Relaxed structures from a DFT study of the asymmetric 78.6° tilt grain boundary about [110], (0 0 1)/(-7 7 2) in CsCl-type NiAl

They can include metastable forms and reference structures, such as a clean host or a free molecule. Learned potentials proposed many of the starting structures, and made any amorphous part.

A form of the boundary (170 Al and 170 Ni atoms), relaxed in r2SCAN:
340
Lattice="4.05 0 -0.0001 0 20.3506 -0.0071 0.0112 0.9235 49.1426" pbc="T T T"
Al 3.036 0.992 -0.002
Al 1.011 3.018 -0.005
Al 3.036 5.05 -0.005
Al 1.011 7.094 -0.005
Al 3.036 9.139 -0.002
Al 1.012 11.194 0.002
Al 3.037 13.24 0.005
Al 1.012 15.283 0.006
Al 3.037 17.315 0.005
Al 1.012 19.341 0.003
Ni 1.013 1.011 1.434
Ni 3.038 3.029 1.422
Ni 1.013 5.063 1.415
Ni 3.038 7.106 1.418
Ni 1.013 9.154 1.43
Ni 3.038 11.206 1.43
Ni 1.012 13.247 1.418
Ni 3.037 15.283 1.428
Ni 1.012 17.315 1.436
Ni 3.037 19.34 1.437
Al 3.038 5.053 2.846
Al 1.013 7.097 2.838
Al 3.038 9.156 2.837
Al 1.013 11.213 2.848
Al 3.038 1.009 2.868
Al 1.013 3.03 2.859
Al 3.038 13.257 2.862
Al 1.012 15.286 2.868
Al 3.037 17.316 2.868
Al 1.012 19.34 2.871
Ni 3.039 7.086 4.241
Ni 1.013 1.001 4.306
Ni 3.038 3.015 4.299
Ni 1.013 5.047 4.275
Ni 1.013 9.141 4.253
Ni 3.039 11.211 4.276
Ni 1.013 13.276 4.304
Ni 3.036 15.315 4.306
Ni 1.012 17.328 4.297
Ni 3.038 19.342 4.302
Al 3.039 9.124 5.647
Al 1.013 3.01 5.734
Al 3.038 5.04 5.696
Al 1.014 7.077 5.674
Al 1.014 11.21 5.655
Al 3.038 13.287 5.699
Al 1.012 15.328 5.747
Al 3.038 0.994 5.764
Al 3.036 17.351 5.76
Al 1.012 19.344 5.771
Ni 1.015 9.127 7.045
Ni 3.039 11.191 7.038
Ni 1.013 5.03 7.137
Ni 3.039 7.051 7.098
Ni 1.013 13.286 7.125
Ni 1.013 0.992 7.219
Ni 3.038 3.012 7.172
Ni 3.036 15.378 7.197
Ni 1.011 17.359 7.229
Ni 3.037 19.349 7.246
Al 3.04 9.093 8.417
Al 1.015 11.189 8.424
Al 1.014 7.069 8.512
Al 3.038 13.296 8.468
Al 1.014 3.011 8.62
Al 3.038 5.035 8.558
Al 1.012 15.343 8.646
Al 3.037 1.021 8.692
Al 3.037 17.384 8.713
Al 1.011 19.352 8.735
Ni 3.041 11.166 9.75
Ni 1.016 9.158 9.791
Ni 1.014 13.196 9.816
Ni 1.013 5.047 9.996
Ni 3.038 6.981 9.964
Ni 1.012 1.017 10.147
Ni 3.04 3.128 10.079
Ni 3.037 15.392 10.052
Ni 1.013 17.349 10.228
Ni 3.035 19.368 10.239
Al 3.04 9.115 11.095
Al 3.039 13.217 11.159
Al 1.013 7.066 11.345
Al 1.015 11.07 11.298
Al 1.014 3.076 11.47
Al 3.038 1.137 11.571
Al 3.038 5.097 11.694
Al 1.013 15.391 11.686
Al 3.037 17.367 11.746
Al 1.01 19.385 11.756
Ni 1.014 13.168 12.276
Ni 3.038 7.362 12.658
Ni 1.015 9.045 12.685
Ni 3.034 19.6 12.959
Ni 1.012 1.229 13.075
Ni 3.039 3.024 13.095
Ni 1.013 17.286 13.333
Al 3.04 10.105 13.452
Ni 1.015 11.392 13.784
Al 3.039 12.914 13.809
Al 1.015 4.057 13.912
Ni 3.04 5.437 14.242
Al 1.015 6.905 14.23
Ni 1.013 14.415 14.195
Al 3.038 15.717 14.188
Al 3.038 0.869 14.809
Al 3.039 18.245 14.794
Ni 1.013 19.703 14.816
Ni 3.04 8.147 14.944
Al 1.015 9.573 15.229
Ni 1.014 2.132 15.487
Ni 3.039 11.128 15.576
Al 3.04 3.56 15.74
Al 1.014 12.566 15.814
Ni 3.039 14.006 16.018
Ni 1.015 5.035 16.106
Al 1.014 15.351 16.308
Al 3.041 6.378 16.486
Ni 3.039 16.657 16.629
Al 1.014 18.043 16.677
Ni 1.016 7.76 16.779
Ni 3.04 19.404 16.917
Al 1.016 0.399 17.14
Al 3.041 9.229 17.125
Ni 3.041 1.762 17.389
Ni 1.016 10.703 17.429
Al 1.016 3.174 17.744
Al 3.041 12.125 17.753
Ni 1.016 13.521 18.032
Ni 3.041 4.557 18.075
Al 3.041 14.883 18.312
Al 1.016 5.972 18.433
Ni 1.015 16.317 18.512
Ni 3.042 7.408 18.746
Al 3.041 17.691 18.791
Al 1.016 8.822 19.046
Ni 1.016 19.045 18.987
Al 3.041 20.408 19.222
Ni 3.041 10.249 19.366
Ni 1.016 1.412 19.48
Al 1.016 11.671 19.689
Al 3.041 2.784 19.763
Ni 3.04 13.078 20.003
Ni 1.017 4.158 20.073
Al 1.016 14.495 20.269
Al 3.041 5.574 20.384
Ni 3.041 15.902 20.522
Ni 1.016 6.992 20.698
Al 1.016 17.275 20.783
Al 3.041 8.409 21.014
Ni 3.041 18.658 21.047
Ni 1.016 9.824 21.321
Al 1.016 20.02 21.268
Ni 3.041 1.029 21.533
Al 3.041 11.243 21.637
Al 1.017 2.405 21.795
Ni 1.016 12.668 21.945
Ni 3.042 3.777 22.076
Al 3.041 14.084 22.235
Al 1.017 5.182 22.363
Ni 1.016 15.487 22.524
Ni 3.041 6.58 22.669
Al 3.042 16.869 22.785
Al 1.016 7.999 22.974
Ni 1.017 18.257 23.049
Ni 3.041 9.415 23.283
Al 3.042 19.628 23.309
Ni 1.017 0.645 23.558
Al 1.017 10.832 23.592
Al 3.042 2.02 23.818
Ni 3.042 12.255 23.895
Ni 1.017 3.394 24.082
Al 1.017 13.667 24.204
Al 3.043 4.786 24.358
Ni 3.042 15.079 24.503
Ni 1.018 6.178 24.64
Al 1.017 16.471 24.785
Al 3.043 7.59 24.939
Ni 3.042 17.863 25.061
Ni 1.017 9.002 25.248
Al 1.018 19.237 25.325
Al 3.043 10.425 25.551
Ni 3.043 20.612 25.585
Al 1.018 1.629 25.834
Ni 1.019 11.842 25.86
Ni 3.043 2.999 26.094
Al 3.043 13.258 26.169
Al 1.018 4.388 26.358
Ni 1.018 14.676 26.474
Ni 3.044 5.77 26.619
Al 3.043 16.075 26.78
Al 1.019 7.173 26.908
Ni 1.017 17.48 27.067
Ni 3.044 8.589 27.198
Al 3.043 18.852 27.348
Al 1.019 10.014 27.506
Ni 1.018 20.227 27.61
Ni 3.043 11.433 27.822
Al 3.044 1.237 27.875
Ni 1.019 2.599 28.096
Al 1.018 12.848 28.129
Al 3.044 3.982 28.36
Ni 3.044 14.265 28.445
Ni 1.019 5.355 28.621
Al 1.018 15.683 28.759
Al 3.044 6.762 28.874
Ni 1.019 8.178 29.139
Ni 3.043 17.099 29.07
Al 1.018 18.473 29.38
Al 3.044 9.586 29.454
Ni 3.043 19.845 29.663
Ni 1.019 11.008 29.777
Al 1.018 0.849 29.921
Al 3.043 12.435 30.097
Ni 3.044 2.212 30.156
Al 1.019 3.566 30.352
Ni 1.018 13.848 30.397
Ni 3.044 4.94 30.631
Al 3.043 15.285 30.71
Al 1.019 6.373 30.831
Ni 3.043 7.736 31.111
Ni 1.019 16.7 31.068
Al 1.019 9.132 31.39
Al 3.043 18.083 31.399
Ni 3.044 10.554 31.714
Ni 1.018 19.495 31.754
Al 1.019 12.028 32.018
Al 3.044 20.858 32.003
Ni 1.019 1.853 32.226
Ni 3.044 13.496 32.364
Al 3.045 3.214 32.465
Ni 1.021 4.6 32.514
Al 1.019 14.879 32.657
Al 3.046 5.906 32.835
Ni 3.045 16.222 33.037
Ni 1.021 7.251 33.125
Al 3.045 8.69 33.329
Al 1.02 17.697 33.403
Ni 1.021 10.129 33.566
Ni 3.045 19.125 33.656
Al 3.045 11.684 33.914
Ni 1.02 13.109 34.199
Ni 3.047 1.554 34.327
Al 1.021 3.012 34.349
Al 1.021 20.387 34.334
Ni 3.047 6.842 34.948
Al 3.045 14.352 34.913
Ni 1.019 15.819 34.901
Al 1.022 5.54 34.955
Al 3.045 17.2 35.231
Al 1.02 8.342 35.334
Ni 3.045 9.864 35.359
Al 1.02 11.152 35.691
Ni 3.046 3.971 35.81
Ni 1.021 18.233 36.047
Ni 3.048 20.028 36.068
Ni 1.025 1.657 36.184
Ni 3.045 12.212 36.458
Ni 1.022 13.895 36.485
Ni 3.046 8.089 36.867
Al 3.05 1.872 37.387
Al 1.023 3.89 37.397
Al 1.022 16.16 37.449
Al 3.047 5.866 37.456
Al 1.022 20.12 37.572
Al 3.046 18.181 37.673
Al 3.045 10.187 37.845
Al 3.046 14.191 37.798
Al 1.021 8.04 37.983
Al 1.019 12.142 38.048
Ni 1.025 1.889 38.904
Ni 3.047 3.908 38.915
Ni 3.048 20.24 38.996
Ni 1.022 5.865 39.091
Ni 3.046 16.21 39.147
Ni 1.02 18.129 39.064
Ni 1.022 14.276 39.179
Ni 3.046 8.061 39.327
Ni 1.019 10.09 39.393
Ni 3.044 12.099 39.352
Al 3.048 1.904 40.408
Al 1.023 3.873 40.43
Al 3.048 5.914 40.497
Al 3.046 18.246 40.523
Al 1.022 20.236 40.451
Al 3.046 14.188 40.631
Al 1.021 16.222 40.585
Al 1.021 7.961 40.675
Al 3.045 10.068 40.719
Al 1.02 12.164 40.726
Ni 1.022 1.908 41.897
Ni 3.049 3.898 41.914
Ni 1.023 5.879 41.946
Ni 3.047 20.265 41.924
Ni 3.046 7.97 42.018
Ni 1.02 14.206 42.045
Ni 3.046 16.227 42.006
Ni 1.022 18.245 41.971
Ni 1.021 10.065 42.105
Ni 3.045 12.13 42.098
Al 3.047 1.913 43.372
Al 1.023 3.906 43.383
Al 3.048 5.928 43.396
Al 1.022 7.97 43.444
Al 1.021 16.217 43.447
Al 3.047 18.247 43.409
Al 1.022 20.262 43.379
Al 3.046 10.047 43.488
Al 1.021 12.133 43.496
Al 3.046 14.18 43.469
Ni 1.022 1.915 44.841
Ni 3.048 3.928 44.846
Ni 1.023 5.942 44.837
Ni 3.047 7.981 44.839
Ni 1.022 18.242 44.844
Ni 3.047 20.256 44.837
Ni 1.021 10.045 44.867
Ni 3.046 12.116 44.89
Ni 1.021 14.171 44.902
Ni 3.046 16.21 44.868
Al 3.047 1.916 46.272
Al 1.023 3.941 46.275
Al 3.048 5.97 46.275
Al 1.022 8 46.281
Al 3.047 10.043 46.295
Al 1.022 12.101 46.306
Al 3.046 14.16 46.305
Al 1.022 16.204 46.297
Al 3.047 18.227 46.284
Al 1.022 20.248 46.275
Ni 1.023 1.917 47.706
Ni 3.047 3.942 47.707
Ni 1.022 5.974 47.715
Ni 3.047 8.01 47.725
Ni 1.022 10.051 47.713
Ni 3.047 12.102 47.713
Ni 1.022 14.151 47.725
Ni 3.047 16.194 47.728
Ni 1.022 18.228 47.721
Ni 3.047 20.246 47.709
